Relaxed surfaces of Nb2Ru6B (Fm-3m)

Miller indices refer to the conventional cell with roughly a = 7.9 Å. A slab's termination, or an adsorbate's site, needn't be the most stable one. Unless it was free, the lattice is the bulk crystal's, which may come from another functional.

A (111) slab (3 B, 6 Nb and 18 Ru atoms), relaxed in r2SCAN:
27
Lattice="5.5875 0 0 -2.7937 4.8389 0 0 0 26.2783" pbc="T T F"
Ru 2.794 0.092 7.473
Ru 1.477 2.373 7.473
Ru 4.111 2.373 7.473
Nb 0 0 7.617
B 0 3.226 8.555
Nb 2.794 1.613 9.632
Ru 0 1.543 9.75
Ru -1.457 4.067 9.75
Ru 1.457 4.067 9.75
Ru 1.335 0.771 11.963
Ru 4.252 0.771 11.963
Ru 2.794 3.297 11.963
Nb 0 3.226 12.059
B 2.794 1.613 13.139
Nb 0 0 14.219
Ru -1.335 2.455 14.315
Ru 1.335 2.455 14.315
Ru 0 4.768 14.315
Ru 0 1.683 16.528
Ru -1.336 3.997 16.528
Ru 1.336 3.997 16.528
Nb 2.794 1.613 16.646
B 0 0 17.723
Nb 0 3.226 18.661
Ru 1.477 0.853 18.806
Ru 4.111 0.853 18.806
Ru 2.794 3.133 18.806

A (110) slab (4 B, 8 Nb and 24 Ru atoms), relaxed in r2SCAN:
36
Lattice="5.5875 0 0 0 7.9019 0 0 0 25.8411" pbc="T T F"
Ru 1.394 0 7.558
Ru 4.194 0 7.558
B 2.794 3.951 8.622
Ru 2.794 1.862 8.766
Ru 2.794 6.04 8.766
Nb 0 1.854 8.899
Nb 0 6.048 8.899
Ru 1.442 0 10.115
Ru 4.146 0 10.115
Ru 1.346 3.951 10.061
Ru 4.242 3.951 10.061
Ru 0 2.044 11.521
Nb 2.794 2.056 11.472
Nb 2.794 5.846 11.472
Ru 0 5.858 11.521
B 0 0 11.618
Ru 1.35 3.951 12.803
Ru 4.238 3.951 12.803
Ru 1.444 0 13.038
Ru 4.144 0 13.038
B 2.794 3.951 14.223
Ru 2.794 1.907 14.32
Ru 2.794 5.995 14.32
Nb 0 1.895 14.369
Nb 0 6.007 14.369
Ru 1.352 3.951 15.726
Ru 4.235 3.951 15.726
Ru 1.448 0 15.78
Ru 4.139 0 15.78
Nb 2.794 2.097 16.942
Nb 2.794 5.805 16.942
Ru 0 2.089 17.075
Ru 0 5.813 17.075
B 0 0 17.219
Ru 1.4 3.951 18.283
Ru 4.188 3.951 18.283

A (100) slab (3 B, 6 Nb and 18 Ru atoms), relaxed in r2SCAN with the first 9 atoms held:
27
Lattice="5.5875 0 0 0 5.5875 0 0 0 24.7379" pbc="T T F"
Ru 2.794 2.794 11.341
Nb 2.794 0 11.421
Nb 0 2.794 11.421
Ru 0 0 11.502
Ru 1.34 1.34 13.397
Ru 4.248 1.34 13.397
B 2.794 2.794 13.397
Ru 1.34 4.248 13.397
Ru 4.248 4.248 13.397
Ru 0 0 7.415
Ru 2.794 2.794 7.492
Nb 2.794 0 7.655
Nb 0 2.794 7.655
B 0 0 9.436
Ru 1.452 1.452 9.399
Ru 4.136 1.452 9.399
Ru 1.452 4.136 9.399
Ru 4.136 4.136 9.399
Ru 0 0 15.387
Nb 2.794 0 15.403
Nb 0 2.794 15.403
Ru 2.794 2.794 15.412
Ru 1.502 1.502 17.281
Ru 4.085 1.502 17.281
Ru 1.502 4.085 17.281
Ru 4.085 4.085 17.281
B 0 0 17.48

A (331) slab (6 B, 12 Nb and 36 Ru atoms), relaxed in r2SCAN:
54
Lattice="5.5875 0 0 2.7937 12.1776 0 0 0 24.7874" pbc="T T F"
Ru 5.587 1.952 7.485
Ru 4.2 8.039 7.624
Ru 6.975 8.039 7.624
Nb 2.794 2.04 7.663
B 2.794 12.079 7.781
Ru 1.326 4.104 8.31
Ru 4.262 4.104 8.31
Ru 2.794 10.116 8.377
Nb 5.587 10.141 8.504
Ru 1.458 0.298 9.172
Ru 4.13 0.298 9.172
Ru 2.794 6.562 9.222
Nb 5.587 6.42 9.301
B 2.794 4.573 9.644
Nb 5.587 2.554 9.997
Ru 2.794 2.531 10.116
Ru 4.147 8.648 10.122
Ru 7.028 8.648 10.122
Nb 2.794 10.9 11.006
Ru 5.587 10.944 11.012
Ru 1.342 4.812 11.088
Ru 4.246 4.812 11.088
B 5.587 8.971 11.597
Ru 1.46 0.93 11.828
Ru 4.127 0.93 11.828
Nb 2.794 7.008 11.944
Ru 5.587 6.962 11.957
Nb 2.794 3.246 12.843
Ru 5.587 3.293 12.83
Ru 4.127 9.325 12.96
Ru 7.047 9.325 12.96
B 5.587 1.283 13.19
Ru 1.342 5.443 13.699
Ru 4.246 5.443 13.699
Ru 2.794 11.488 13.776
Nb 5.587 11.533 13.782
Ru 1.441 1.606 14.665
Ru 4.147 1.606 14.665
Ru 2.794 7.724 14.672
Nb 5.587 7.701 14.791
B 2.794 5.682 15.143
Nb 5.587 3.835 15.486
Ru 2.794 3.693 15.566
Ru 4.13 9.957 15.616
Ru 7.045 9.957 15.616
Nb 5.587 0.114 16.283
Ru 2.794 0.139 16.41
Ru 4.262 6.151 16.477
Ru 6.913 6.151 16.477
B 5.587 10.354 17.007
Nb 2.794 8.215 17.124
Ru 1.387 2.216 17.164
Ru 4.2 2.216 17.164
Ru 5.587 8.303 17.302
